Relaxed structures from a DFT study of the etch step *Al + *OH + HBr(g) → *Al-Br + H2O(g) (HBr turning OH into H2O) on AlN(0001), with OH on three in four of the top Al atoms and H2O on the rest

They can include metastable forms, forms that only their symmetry keeps from distorting, and reference structures, such as a clean host or a free molecule. Many lattices were held, and may come from another functional. Learned potentials proposed many of the starting structures, and made any amorphous part.

A slab (48 Al, 1 Br, 25 H, 48 N and 12 O atoms), relaxed in r2SCAN+rVV10 with the first 57 atoms held:
134
Lattice="10.7517 0 0 -5.3759 9.3113 0 0 0 25" pbc="T T F"
H 1.787 0.009 6.001
H -0.886 1.552 6
H 1.787 3.095 6.001
H 7.163 3.113 6
H 4.49 4.656 6.001
H 1.787 6.216 6.001
H 7.163 6.198 6.001
H -0.886 7.76 6.001
H 1.787 9.302 6.001
N 7.169 0.002 7.023
N 4.48 1.552 7.023
N 9.854 1.552 7.022
N 1.793 3.105 7.023
N 7.169 3.102 7.023
N -0.896 4.656 7.023
N 4.478 4.656 7.023
N -3.583 6.209 7.023
N 1.793 6.206 7.023
N -0.898 7.76 7.023
N 4.48 7.759 7.023
N -3.583 9.31 7.023
Al 3.62 0.064 7.588
Al 0.896 1.552 7.617
Al 6.199 1.552 7.587
Al 3.621 3.04 7.587
Al -1.755 3.167 7.588
Al 0.823 4.656 7.587
Al 6.272 4.655 7.617
Al -1.755 6.144 7.587
Al 3.62 6.271 7.587
Al 0.896 7.76 7.617
Al 6.199 7.759 7.588
Al 3.621 9.248 7.588
N 3.584 0 9.482
N 8.96 0 9.482
N 0.896 1.552 9.482
N 6.272 1.552 9.482
N -1.792 3.104 9.482
N 3.584 3.104 9.482
N 0.896 4.656 9.482
N 6.272 4.656 9.482
N -1.792 6.207 9.482
N 3.584 6.207 9.482
N -4.48 7.759 9.482
N 0.896 7.759 9.482
Al 1.792 0 10.071
Al 7.168 0 10.071
Al -0.896 1.552 10.071
Al 4.48 1.552 10.071
Al 1.792 3.104 10.071
Al 7.168 3.104 10.071
Al -0.896 4.656 10.071
Al 4.48 4.656 10.071
Al -3.584 6.207 10.071
Al 1.792 6.207 10.071
Al -0.896 7.759 10.071
Al 4.48 7.759 10.071
N 4.477 4.65 11.945
N 7.146 6.202 11.929
N -0.894 7.759 11.936
N 4.477 7.756 11.947
N 1.798 0.013 11.953
N 4.494 1.54 11.955
N -0.898 1.563 11.967
N 1.791 3.096 11.952
N 7.186 3.11 11.961
N -0.891 4.659 11.961
N 1.786 6.219 11.955
N 1.784 9.299 11.959
Al 3.593 3.088 12.545
Al -1.813 6.224 12.531
Al -4.475 7.768 12.539
Al 3.583 9.309 12.544
Al 0.893 1.55 12.581
Al 6.288 1.558 12.564
Al -1.779 3.123 12.615
Al 0.908 4.661 12.559
Al 6.266 4.651 12.562
Al 3.577 6.202 12.562
Al 0.869 7.753 12.603
Al -1.78 9.292 12.598
N 6.324 1.565 14.449
N 3.601 3.073 14.417
N 6.249 4.642 14.435
N 0.943 4.65 14.44
N -1.88 6.228 14.365
N 3.584 6.199 14.447
N -4.482 7.785 14.404
N 3.584 9.295 14.418
N 0.885 1.563 14.482
N 0.862 7.759 14.497
N -1.768 9.275 14.473
N -1.748 3.154 14.552
Al 4.512 1.524 15.024
Al 1.821 3.1 14.975
Al 4.47 4.638 15.033
Al -0.854 4.786 15.029
Al 7.125 6.214 14.992
Al 4.492 7.75 14.966
Al 1.791 9.299 14.982
Al 1.813 0.001 15.056
Al 9.842 1.528 15.09
Al 7.179 3.137 15.104
Al 1.777 6.227 15.131
Al -0.903 7.623 15.268
O -0.483 5.981 16.318
O 6.924 6.386 16.74
O 9.606 1.114 16.799
O 4.644 1.48 16.786
O 2.075 3.186 16.796
O 4.249 4.581 16.8
O 4.773 7.762 16.809
O 1.967 9.123 16.812
O -3.596 9.289 16.818
O 7.002 3.243 16.851
O 2.081 6.564 16.852
H 2.948 3.68 17.016
H 5.647 7.233 16.982
H 2.043 8.113 17.026
O -1.131 8.33 17.012
H 4.519 0.015 17.058
H 8.189 0.299 17.068
H 5.439 1.904 17.146
H 4.924 8.695 17.099
H -0.116 5.871 17.204
H 2.905 6.207 17.212
H -2.111 8.427 17.179
H 1.9 0.822 17.267
H 5.009 4.233 17.286
H 7.097 5.619 17.298
H 7.77 3.146 17.431
H 1.324 3.424 17.43
H -0.906 1.788 17.473
Br -0.489 3.674 18.439

A slab (48 Al, 1 Br, 25 H, 48 N and 12 O atoms), relaxed in r2SCAN+rVV10 with the first 57 atoms held:
134
Lattice="10.7517 0 0 -5.3759 9.3113 0 0 0 25" pbc="T T F"
H 1.787 0.009 6.001
H -0.886 1.552 6
H 1.787 3.095 6.001
H 7.163 3.113 6
H 4.49 4.656 6.001
H 1.787 6.216 6.001
H 7.163 6.198 6.001
H -0.886 7.76 6.001
H 1.787 9.302 6.001
N 7.169 0.002 7.023
N 4.48 1.552 7.023
N 9.854 1.552 7.022
N 1.793 3.105 7.023
N 7.169 3.102 7.023
N -0.896 4.656 7.023
N 4.478 4.656 7.023
N -3.583 6.209 7.023
N 1.793 6.206 7.023
N -0.898 7.76 7.023
N 4.48 7.759 7.023
N -3.583 9.31 7.023
Al 3.62 0.064 7.588
Al 0.896 1.552 7.617
Al 6.199 1.552 7.587
Al 3.621 3.04 7.587
Al -1.755 3.167 7.588
Al 0.823 4.656 7.587
Al 6.272 4.655 7.617
Al -1.755 6.144 7.587
Al 3.62 6.271 7.587
Al 0.896 7.76 7.617
Al 6.199 7.759 7.588
Al 3.621 9.248 7.588
N 3.584 0 9.482
N 8.96 0 9.482
N 0.896 1.552 9.482
N 6.272 1.552 9.482
N -1.792 3.104 9.482
N 3.584 3.104 9.482
N 0.896 4.656 9.482
N 6.272 4.656 9.482
N -1.792 6.207 9.482
N 3.584 6.207 9.482
N -4.48 7.759 9.482
N 0.896 7.759 9.482
Al 1.792 0 10.071
Al 7.168 0 10.071
Al -0.896 1.552 10.071
Al 4.48 1.552 10.071
Al 1.792 3.104 10.071
Al 7.168 3.104 10.071
Al -0.896 4.656 10.071
Al 4.48 4.656 10.071
Al -3.584 6.207 10.071
Al 1.792 6.207 10.071
Al -0.896 7.759 10.071
Al 4.48 7.759 10.071
N 4.493 1.54 11.949
N 4.474 4.654 11.948
N 1.782 6.214 11.95
N 7.157 6.202 11.938
N -0.897 7.749 11.942
N 1.792 9.307 11.946
N 1.793 0.012 11.951
N -0.897 1.566 11.967
N 1.791 3.097 11.952
N 7.184 3.114 11.96
N -0.892 4.657 11.963
N 4.475 7.751 11.95
Al 8.962 -0.001 12.538
Al 3.592 3.088 12.538
Al -4.476 7.763 12.536
Al 0.892 1.554 12.576
Al 6.288 1.558 12.551
Al -1.78 3.127 12.624
Al 0.901 4.661 12.573
Al 6.265 4.654 12.56
Al -1.804 6.207 12.567
Al 3.562 6.2 12.577
Al 0.882 7.758 12.581
Al -1.781 9.292 12.576
N 6.316 1.567 14.431
N 3.604 3.066 14.41
N 0.937 4.632 14.448
N 6.242 4.649 14.434
N -1.863 6.199 14.429
N -4.481 7.777 14.404
N 0.883 7.8 14.448
N -1.776 9.277 14.447
N 3.594 9.298 14.413
N 0.888 1.563 14.48
N 3.553 6.197 14.465
N -1.763 3.146 14.559
Al 7.177 0.001 14.963
Al 4.511 1.517 15.006
Al 1.827 3.101 14.965
Al 4.456 4.643 15.014
Al 7.124 6.209 15.001
Al 4.483 7.74 14.956
Al -3.569 9.31 15.033
Al 9.843 1.528 15.08
Al 7.159 3.132 15.088
Al -0.831 4.76 15.152
Al 1.695 6.244 15.217
Al -0.883 7.669 15.198
O -0.103 6.166 16.185
O 9.644 1.072 16.797
O 4.621 1.428 16.77
O 2.121 3.233 16.796
O 6.875 3.174 16.833
O 4.263 4.532 16.795
O 6.926 6.375 16.754
O 4.793 7.77 16.801
O 1.961 9.134 16.798
O -3.588 9.297 16.803
O 2.219 6.632 16.905
H 3.04 3.744 16.97
H 5.673 7.254 16.974
H 2.087 8.106 17.006
O -1.2 8.283 16.978
H -0.889 9.268 17.044
H 8.173 0.314 17.054
H 5.423 1.851 17.121
H -0.039 6.198 17.146
H -2.186 8.439 17.105
H 4.916 8.715 17.078
H 1.971 0.832 17.228
H 5.029 4.109 17.215
H 3.112 6.384 17.173
H 7.029 5.59 17.303
H -0.91 1.764 17.45
H 7.64 3.164 17.423
H 1.393 3.578 17.359
Br -0.843 3.937 17.868

A slab (48 Al, 1 Br, 25 H, 48 N and 12 O atoms), relaxed in r2SCAN+rVV10 with the first 57 atoms held:
134
Lattice="10.7517 0 0 -5.3759 9.3113 0 0 0 25" pbc="T T F"
H 1.787 0.009 6
H -0.886 1.552 6
H 1.787 3.095 6.001
H 7.163 3.113 6
H 4.49 4.656 6.001
H 1.787 6.216 6.001
H 7.163 6.198 6.001
H -0.886 7.76 6.001
H 1.787 9.302 6.001
N 7.169 0.002 7.023
N 4.48 1.552 7.023
N 9.854 1.552 7.022
N 1.793 3.105 7.023
N 7.169 3.102 7.023
N -0.896 4.656 7.023
N 4.478 4.656 7.023
N -3.583 6.209 7.023
N 1.793 6.206 7.023
N -0.898 7.76 7.023
N 4.48 7.759 7.023
N -3.583 9.31 7.023
Al 3.62 0.064 7.588
Al 0.896 1.552 7.617
Al 6.199 1.552 7.587
Al 3.621 3.04 7.587
Al -1.755 3.167 7.588
Al 0.823 4.656 7.587
Al 6.272 4.655 7.617
Al -1.755 6.144 7.587
Al 3.62 6.271 7.587
Al 0.896 7.76 7.617
Al 6.199 7.759 7.588
Al 3.621 9.248 7.588
N 3.584 0 9.482
N 8.96 0 9.482
N 0.896 1.552 9.482
N 6.272 1.552 9.482
N -1.792 3.104 9.482
N 3.584 3.104 9.482
N 0.896 4.656 9.482
N 6.272 4.656 9.482
N -1.792 6.207 9.482
N 3.584 6.207 9.482
N -4.48 7.759 9.482
N 0.896 7.759 9.482
Al 1.792 0 10.071
Al 7.168 0 10.071
Al -0.896 1.552 10.071
Al 4.48 1.552 10.071
Al 1.792 3.104 10.071
Al 7.168 3.104 10.071
Al -0.896 4.656 10.071
Al 4.48 4.656 10.071
Al -3.584 6.207 10.071
Al 1.792 6.207 10.071
Al -0.896 7.759 10.071
Al 4.48 7.759 10.071
N 1.782 0.017 11.947
N 4.487 1.547 11.948
N 7.172 3.105 11.948
N 4.482 4.651 11.946
N 7.165 6.201 11.943
N 4.483 7.752 11.947
N -0.897 1.555 11.955
N 1.789 3.106 11.962
N -0.892 4.655 11.957
N 1.791 6.211 11.956
N -0.899 7.761 11.952
N 1.792 9.305 11.953
Al 3.572 0.007 12.556
Al 0.884 1.562 12.586
Al 6.279 1.556 12.565
Al -1.792 3.109 12.588
Al 3.592 3.095 12.556
Al 6.273 4.649 12.566
Al 0.893 4.664 12.586
Al -1.798 6.202 12.56
Al 3.588 6.201 12.565
Al -4.472 7.761 12.55
Al 0.892 7.757 12.566
Al 3.592 9.305 12.551
N 3.556 0.003 14.431
N 6.292 1.546 14.449
N 3.601 3.076 14.431
N 6.268 4.644 14.431
N -1.806 6.213 14.435
N -4.463 7.767 14.415
N 3.593 9.28 14.427
N 0.871 1.584 14.482
N -1.793 3.115 14.472
N 0.906 4.676 14.482
N 3.6 6.196 14.452
N 0.875 7.762 14.453
Al 1.811 3.118 15.007
Al 4.493 4.635 15.044
Al 7.156 6.201 15.042
Al 4.508 7.744 15.008
Al -0.927 7.757 14.983
Al 1.799 9.302 14.996
Al 1.769 0.014 15.069
Al 4.493 1.52 15.054
Al 9.817 1.545 15.086
Al 7.166 3.115 15.097
Al -0.907 4.679 15.111
Al 1.806 6.232 15.093
O 4.519 1.167 16.787
O 9.452 1.304 16.782
O 2.123 3.202 16.787
O 6.915 3.19 16.833
O 4.307 4.541 16.806
O -1.047 4.959 16.803
O 6.942 6.256 16.785
O 1.952 6.59 16.809
O 4.843 7.724 16.836
O -0.954 7.949 16.8
O 1.984 9.15 16.815
O -3.848 9.26 16.803
H 3.011 3.654 17.015
H 5.51 6.968 17.011
H 2.018 8.15 17.043
H 5.487 8.497 17.016
H 8.222 0.33 17.057
H -1.017 8.942 17.065
H 7.217 5.446 17.236
H 5.227 1.595 17.287
H 5.098 4.215 17.263
H 2.607 6.11 17.329
H 1.664 0.702 17.388
H 7.642 2.903 17.398
H -1.409 7.305 17.366
H -0.857 1.755 17.538
H -0.655 4.443 17.527
H 1.486 3.145 17.599
Br 0.228 2.851 19.073

A slab (48 Al, 1 Br, 23 H, 48 N and 11 O atoms), relaxed in r2SCAN+rVV10 with the first 57 atoms held:
131
Lattice="10.7517 0 0 -5.3759 9.3113 0 0 0 25" pbc="T T F"
H 1.787 0.009 6.001
H -0.886 1.552 6
H 1.787 3.095 6.001
H 7.163 3.113 6
H 4.49 4.656 6.001
H 1.787 6.216 6.001
H 7.163 6.198 6.001
H -0.886 7.76 6.001
H 1.787 9.302 6.001
N 7.169 0.002 7.023
N 4.48 1.552 7.023
N 9.854 1.552 7.022
N 1.793 3.105 7.023
N 7.169 3.102 7.023
N -0.896 4.656 7.023
N 4.478 4.656 7.023
N -3.583 6.209 7.023
N 1.793 6.206 7.023
N -0.898 7.76 7.023
N 4.48 7.759 7.023
N -3.583 9.31 7.023
Al 3.62 0.064 7.588
Al 0.896 1.552 7.617
Al 6.199 1.552 7.587
Al 3.621 3.04 7.587
Al -1.755 3.167 7.588
Al 0.823 4.656 7.587
Al 6.272 4.655 7.617
Al -1.755 6.144 7.587
Al 3.62 6.271 7.587
Al 0.896 7.76 7.617
Al 6.199 7.759 7.588
Al 3.621 9.248 7.588
N 3.584 0 9.482
N 8.96 0 9.482
N 0.896 1.552 9.482
N 6.272 1.552 9.482
N -1.792 3.104 9.482
N 3.584 3.104 9.482
N 0.896 4.656 9.482
N 6.272 4.656 9.482
N -1.792 6.207 9.482
N 3.584 6.207 9.482
N -4.48 7.759 9.482
N 0.896 7.759 9.482
Al 1.792 0 10.071
Al 7.168 0 10.071
Al -0.896 1.552 10.071
Al 4.48 1.552 10.071
Al 1.792 3.104 10.071
Al 7.168 3.104 10.071
Al -0.896 4.656 10.071
Al 4.48 4.656 10.071
Al -3.584 6.207 10.071
Al 1.792 6.207 10.071
Al -0.896 7.759 10.071
Al 4.48 7.759 10.071
N 1.786 0.009 11.949
N 9.848 1.561 11.945
N 4.483 4.655 11.945
N 4.487 7.755 11.939
N 1.792 9.302 11.946
N 4.481 1.55 11.954
N 1.79 3.107 11.955
N 7.166 3.108 11.951
N -0.888 4.66 11.972
N -3.576 6.197 11.951
N 1.79 6.206 11.955
N -0.901 7.761 11.958
Al 6.28 1.549 12.548
Al -4.474 7.75 12.55
Al 3.594 9.303 12.545
Al 3.576 0.002 12.563
Al 0.881 1.562 12.56
Al -1.798 3.113 12.579
Al 3.586 3.109 12.561
Al 0.905 4.657 12.6
Al 6.267 4.655 12.58
Al -1.792 6.208 12.592
Al 3.589 6.208 12.564
Al 0.892 7.753 12.565
N 6.283 1.53 14.426
N 0.856 1.559 14.428
N 3.594 3.097 14.439
N 3.598 6.214 14.432
N -4.455 7.748 14.414
N 0.886 7.761 14.437
N 3.597 9.293 14.41
N 3.558 0.016 14.461
N 8.942 3.124 14.472
N 0.921 4.655 14.513
N 6.258 4.652 14.453
N -1.784 6.217 14.495
Al 1.754 0.003 14.985
Al 4.487 1.555 14.997
Al 1.814 9.296 14.978
Al 9.818 1.544 15.057
Al 1.805 3.064 15.078
Al 7.138 3.099 15.077
Al -0.889 4.658 15.077
Al 4.466 4.658 15.08
Al 1.822 6.24 15.078
Al 7.154 6.194 15.083
Al -0.895 7.784 15.078
Al 4.506 7.756 15.055
O 1.526 0.101 16.807
O 4.696 1.374 16.819
O 9.563 1.357 16.782
O 1.893 2.655 16.783
O 6.824 2.87 16.793
O 4.205 4.628 16.811
O 6.937 6.109 16.82
O 1.901 6.598 16.805
O 4.731 7.891 16.799
O -0.855 8.094 16.811
O 2.03 9.171 16.803
H 8.258 0.353 17.044
H 2.097 8.173 17.02
H -4.754 9.012 17.029
H 4.719 0.387 17.059
H 1.58 1.086 17.056
H 5.537 1.871 17.082
H 5.294 7.165 17.12
H -1.154 2.152 17.327
H 2.58 3.105 17.292
H 2.59 6.09 17.261
H 7.088 3.58 17.389
Br -0.896 4.646 17.435
H 4.962 4.844 17.363
H -3.091 6.384 17.391
H -0.334 7.493 17.357

A slab (48 Al, 1 Br, 23 H, 48 N and 11 O atoms), relaxed in r2SCAN+rVV10 with the first 57 atoms held:
131
Lattice="10.7517 0 0 -5.3759 9.3113 0 0 0 25" pbc="T T F"
H 1.787 0.009 6.001
H -0.886 1.552 6
H 1.787 3.095 6.001
H 7.163 3.113 6
H 4.49 4.656 6.001
H 1.787 6.216 6.001
H 7.163 6.198 6.001
H -0.886 7.76 6.001
H 1.787 9.302 6.001
N 7.169 0.002 7.023
N 4.48 1.552 7.023
N 9.854 1.552 7.022
N 1.793 3.105 7.023
N 7.169 3.102 7.023
N -0.896 4.656 7.023
N 4.478 4.656 7.023
N -3.583 6.209 7.023
N 1.793 6.206 7.023
N -0.898 7.76 7.023
N 4.48 7.759 7.023
N -3.583 9.31 7.023
Al 3.62 0.064 7.588
Al 0.896 1.552 7.617
Al 6.199 1.552 7.587
Al 3.621 3.04 7.587
Al -1.755 3.167 7.588
Al 0.823 4.656 7.587
Al 6.272 4.655 7.617
Al -1.755 6.144 7.587
Al 3.62 6.271 7.587
Al 0.896 7.76 7.617
Al 6.199 7.759 7.588
Al 3.621 9.248 7.588
N 3.584 0 9.482
N 8.96 0 9.482
N 0.896 1.552 9.482
N 6.272 1.552 9.482
N -1.792 3.104 9.482
N 3.584 3.104 9.482
N 0.896 4.656 9.482
N 6.272 4.656 9.482
N -1.792 6.207 9.482
N 3.584 6.207 9.482
N -4.48 7.759 9.482
N 0.896 7.759 9.482
Al 1.792 0 10.071
Al 7.168 0 10.071
Al -0.896 1.552 10.071
Al 4.48 1.552 10.071
Al 1.792 3.104 10.071
Al 7.168 3.104 10.071
Al -0.896 4.656 10.071
Al 4.48 4.656 10.071
Al -3.584 6.207 10.071
Al 1.792 6.207 10.071
Al -0.896 7.759 10.071
Al 4.48 7.759 10.071
N 1.784 0.011 11.947
N 4.481 1.549 11.946
N -0.899 1.558 11.95
N 4.49 4.654 11.948
N -0.901 7.755 11.949
N 4.488 7.754 11.939
N 1.791 9.302 11.942
N 1.787 3.106 11.963
N 7.171 3.114 11.954
N -0.892 4.656 11.973
N -3.582 6.203 11.958
N 1.79 6.206 11.953
Al 6.28 1.553 12.536
Al 3.59 3.107 12.546
Al 3.594 9.302 12.544
Al 0.883 1.552 12.577
Al -1.793 3.105 12.591
Al 0.899 4.663 12.59
Al 6.274 4.659 12.594
Al -1.795 6.208 12.59
Al 3.591 6.208 12.562
Al -4.477 7.761 12.568
Al 0.888 7.754 12.558
Al -1.801 9.308 12.553
N 3.572 0.009 14.428
N 6.283 1.541 14.407
N 3.594 3.091 14.423
N 3.595 6.202 14.428
N -4.465 7.776 14.436
N 0.88 7.761 14.429
N 3.588 9.291 14.402
N 0.869 1.565 14.463
N 8.955 3.106 14.491
N 0.915 4.666 14.509
N 6.27 4.656 14.483
N -1.786 6.213 14.487
Al 4.494 1.541 14.964
Al 1.805 3.089 15.004
Al 1.806 9.3 14.957
Al 1.782 0.012 15.064
Al 9.826 1.523 15.089
Al 7.153 3.093 15.086
Al -0.897 4.66 15.085
Al 4.469 4.657 15.068
Al -3.596 6.231 15.1
Al 1.821 6.25 15.073
Al -0.902 7.786 15.069
Al 4.496 7.754 15.074
O 1.821 0.34 16.802
O 4.728 1.412 16.796
O 9.596 1.372 16.824
O 6.908 2.848 16.809
O 2.037 2.894 16.819
O 4.157 4.455 16.792
O 7.006 6.409 16.827
O 1.874 6.617 16.799
O 4.547 7.762 16.811
O -0.881 8.143 16.8
O 1.985 9.17 16.786
H 8.224 0.312 17.031
H 4.742 0.424 17.033
H 5.6 1.874 17.042
H 2.027 8.156 16.984
H 2.03 1.898 17.052
H 2.88 3.352 17.104
H 10.228 0.777 17.25
H 5.38 7.409 17.161
H 2.642 6.242 17.251
H -3.096 8.995 17.34
H 7.673 2.859 17.395
Br -0.918 4.702 17.43
H 4.795 4.809 17.419
H -3.115 5.943 17.387
H -0.462 7.497 17.381

A slab (48 Al, 1 Br, 23 H, 48 N and 11 O atoms), relaxed in r2SCAN+rVV10 with the first 57 atoms held:
131
Lattice="10.7517 0 0 -5.3759 9.3113 0 0 0 25" pbc="T T F"
H 1.79 0.01 6
H -0.89 1.55 6
H 1.79 3.09 6
H 7.16 3.11 6
H 4.49 4.66 6
H 1.79 6.22 6
H 7.16 6.2 6
H -0.89 7.76 6
H 1.79 9.3 6
N 7.17 0 7.02
N 4.48 1.55 7.02
N 9.85 1.55 7.02
N 1.79 3.11 7.02
N 7.17 3.1 7.02
N -0.9 4.66 7.02
N 4.48 4.66 7.02
N -3.58 6.21 7.02
N 1.79 6.21 7.02
N -0.9 7.76 7.02
N 4.48 7.76 7.02
N -3.58 9.31 7.02
Al 3.62 0.06 7.59
Al 0.9 1.55 7.62
Al 6.2 1.55 7.59
Al 3.62 3.04 7.59
Al -1.76 3.17 7.59
Al 0.82 4.66 7.59
Al 6.27 4.66 7.62
Al -1.76 6.14 7.59
Al 3.62 6.27 7.59
Al 0.9 7.76 7.62
Al 6.2 7.76 7.59
Al 3.62 9.25 7.59
N 3.58 0 9.48
N 8.96 0 9.48
N 0.9 1.55 9.48
N 6.27 1.55 9.48
N -1.79 3.1 9.48
N 3.58 3.1 9.48
N 0.9 4.66 9.48
N 6.27 4.66 9.48
N -1.79 6.21 9.48
N 3.58 6.21 9.48
N -4.48 7.76 9.48
N 0.9 7.76 9.48
Al 1.79 0 10.07
Al 7.17 0 10.07
Al 4.48 1.55 10.07
Al 9.852 1.55 10.07
Al 1.79 3.1 10.07
Al 7.17 3.1 10.07
Al -0.9 4.66 10.07
Al 4.48 4.66 10.07
Al -3.58 6.21 10.07
Al 1.79 6.21 10.07
Al -0.9 7.76 10.07
Al 4.48 7.76 10.07
N 1.781 0.009 11.943
N 4.484 1.553 11.949
N 9.845 1.557 11.944
N 4.484 4.655 11.949
N -3.577 6.198 11.945
N 4.483 7.755 11.939
N 1.794 3.106 11.957
N 7.165 3.109 11.951
N -0.884 4.652 11.962
N 1.786 6.212 11.961
N -0.899 7.76 11.955
N 1.789 9.304 11.952
Al 3.574 0.011 12.544
Al 6.274 7.751 12.543
Al 0.88 1.564 12.556
Al 6.276 1.554 12.564
Al 3.591 3.104 12.577
Al 8.952 3.109 12.575
Al 0.908 4.655 12.597
Al 6.269 4.657 12.583
Al -1.789 6.198 12.565
Al 3.588 6.207 12.566
Al 0.891 7.758 12.574
Al 3.59 9.304 12.551
N 3.549 0.01 14.421
N 6.286 1.544 14.444
N 0.856 1.562 14.423
N 3.592 6.214 14.435
N -4.463 7.751 14.407
N 3.589 9.291 14.419
N 3.605 3.091 14.46
N 8.945 3.12 14.464
N 0.927 4.654 14.509
N 6.271 4.667 14.461
N -1.775 6.195 14.452
N 0.868 7.769 14.472
Al 1.753 0.007 14.96
Al 7.183 -0.001 15.005
Al -0.93 7.769 14.993
Al 4.49 1.53 15.064
Al 9.818 1.544 15.053
Al 1.812 3.061 15.083
Al 7.147 3.112 15.094
Al -0.882 4.647 15.067
Al 4.476 4.668 15.079
Al -3.583 6.214 15.069
Al 1.82 6.232 15.087
Al 4.502 7.753 15.056
O 1.529 0.052 16.787
O 4.558 1.149 16.786
O 9.549 1.38 16.778
O 1.82 2.641 16.788
O 6.861 3.123 16.824
O 4.343 4.78 16.821
O -3.472 6.459 16.808
O 1.948 6.573 16.81
O -1.162 7.918 16.811
O 4.724 7.896 16.802
O 2.007 9.107 16.824
H 2.047 8.082 17.014
H -4.721 8.883 17.013
H 8.237 0.234 17.099
H 1.538 1.025 17.056
H -2.022 7.489 17.087
H -1.109 8.911 17.05
H 5.026 7.067 17.199
H 5.298 1.562 17.253
H -0.919 2.11 17.342
H 5.043 4.314 17.298
H -3.228 5.677 17.319
H 2.656 6.092 17.264
H 7.606 2.955 17.408
H 2.469 3.071 17.355
Br -0.849 4.615 17.426

A slab (48 Al, 1 Br, 23 H, 48 N and 11 O atoms), relaxed in r2SCAN+rVV10 with the first 57 atoms held:
131
Lattice="10.7517 0 0 -5.3759 9.3113 0 0 0 25" pbc="T T F"
H 1.787 0.009 6.001
H -0.886 1.552 6
H 1.787 3.095 6.001
H 7.163 3.113 6
H 4.49 4.656 6.001
H 1.787 6.216 6.001
H 7.163 6.198 6.001
H -0.886 7.76 6.001
H 1.787 9.302 6.001
N 7.169 0.002 7.023
N 4.48 1.552 7.023
N 9.854 1.552 7.022
N 1.793 3.105 7.023
N 7.169 3.102 7.023
N -0.896 4.656 7.023
N 4.478 4.656 7.023
N -3.583 6.209 7.023
N 1.793 6.206 7.023
N -0.898 7.76 7.023
N 4.48 7.759 7.023
N -3.583 9.31 7.023
Al 3.62 0.064 7.588
Al 0.896 1.552 7.617
Al 6.199 1.552 7.587
Al 3.621 3.04 7.587
Al -1.755 3.167 7.588
Al 0.823 4.656 7.587
Al 6.272 4.655 7.617
Al -1.755 6.144 7.587
Al 3.62 6.271 7.587
Al 0.896 7.76 7.617
Al 6.199 7.759 7.588
Al 3.621 9.248 7.588
N 3.584 0 9.482
N 8.96 0 9.482
N 0.896 1.552 9.482
N 6.272 1.552 9.482
N -1.792 3.104 9.482
N 3.584 3.104 9.482
N 0.896 4.656 9.482
N 6.272 4.656 9.482
N -1.792 6.207 9.482
N 3.584 6.207 9.482
N -4.48 7.759 9.482
N 0.896 7.759 9.482
Al 1.792 0 10.071
Al 7.168 0 10.071
Al -0.896 1.552 10.071
Al 4.48 1.552 10.071
Al 1.792 3.104 10.071
Al 7.168 3.104 10.071
Al -0.896 4.656 10.071
Al 4.48 4.656 10.071
Al -3.584 6.207 10.071
Al 1.792 6.207 10.071
Al -0.896 7.759 10.071
Al 4.48 7.759 10.071
N 1.779 0.012 11.945
N 7.167 3.106 11.944
N -3.578 6.2 11.937
N -0.897 7.766 11.949
N 4.482 7.752 11.946
N -0.893 1.554 11.951
N 4.479 1.558 11.957
N 1.798 3.106 11.971
N -0.886 4.648 11.952
N 4.482 4.651 11.955
N 1.782 6.211 11.957
N 1.791 9.306 11.953
Al -1.786 6.198 12.549
Al -4.469 7.752 12.544
Al 3.592 9.309 12.547
Al 3.569 0.01 12.554
Al 0.89 1.561 12.585
Al 6.273 1.557 12.561
Al 3.592 3.105 12.6
Al 8.955 3.104 12.572
Al 0.896 4.657 12.592
Al 6.277 4.656 12.57
Al 3.58 6.201 12.557
Al 0.888 7.761 12.569
N 3.543 0.007 14.424
N 6.281 1.545 14.438
N 8.946 3.1 14.448
N 6.286 4.662 14.435
N -1.769 6.198 14.413
N 3.573 6.208 14.432
N -4.466 7.74 14.409
N 3.595 9.289 14.424
N 0.878 1.572 14.476
N 3.607 3.104 14.513
N 0.904 4.665 14.496
N 0.87 7.776 14.464
Al 7.175 0.004 14.998
Al 4.501 7.743 14.973
Al -0.934 7.764 14.984
Al 4.492 1.512 15.075
Al 9.824 1.548 15.075
Al 1.799 3.107 15.079
Al 7.154 3.104 15.079
Al -0.911 4.643 15.077
Al 4.509 4.688 15.077
Al -3.558 6.205 15.057
Al 1.794 6.233 15.078
Al -3.622 9.303 15.056
O 4.578 1.108 16.781
O 9.511 1.319 16.791
O 6.891 3.058 16.809
O -1.13 4.563 16.816
O 4.582 5.049 16.803
O -3.324 6.332 16.8
O 1.838 6.543 16.811
O 4.719 7.625 16.799
O -1.164 7.863 16.807
O -3.878 9.114 16.782
O 2.009 9.138 16.818
H 4.786 6.629 17.02
H -2.069 7.464 17.027
H 5.572 8.122 17.036
H 8.225 0.329 17.078
H -2.728 5.625 17.105
H 2.037 8.152 17.058
H -1.109 8.847 17.056
H 1.524 0.6 17.325
H 5.269 1.559 17.286
H 5.265 4.537 17.263
H -1.015 2.047 17.38
Br 1.785 3.096 17.436
H 7.617 3.353 17.366
H -0.395 4.816 17.384
H 2.365 5.944 17.353
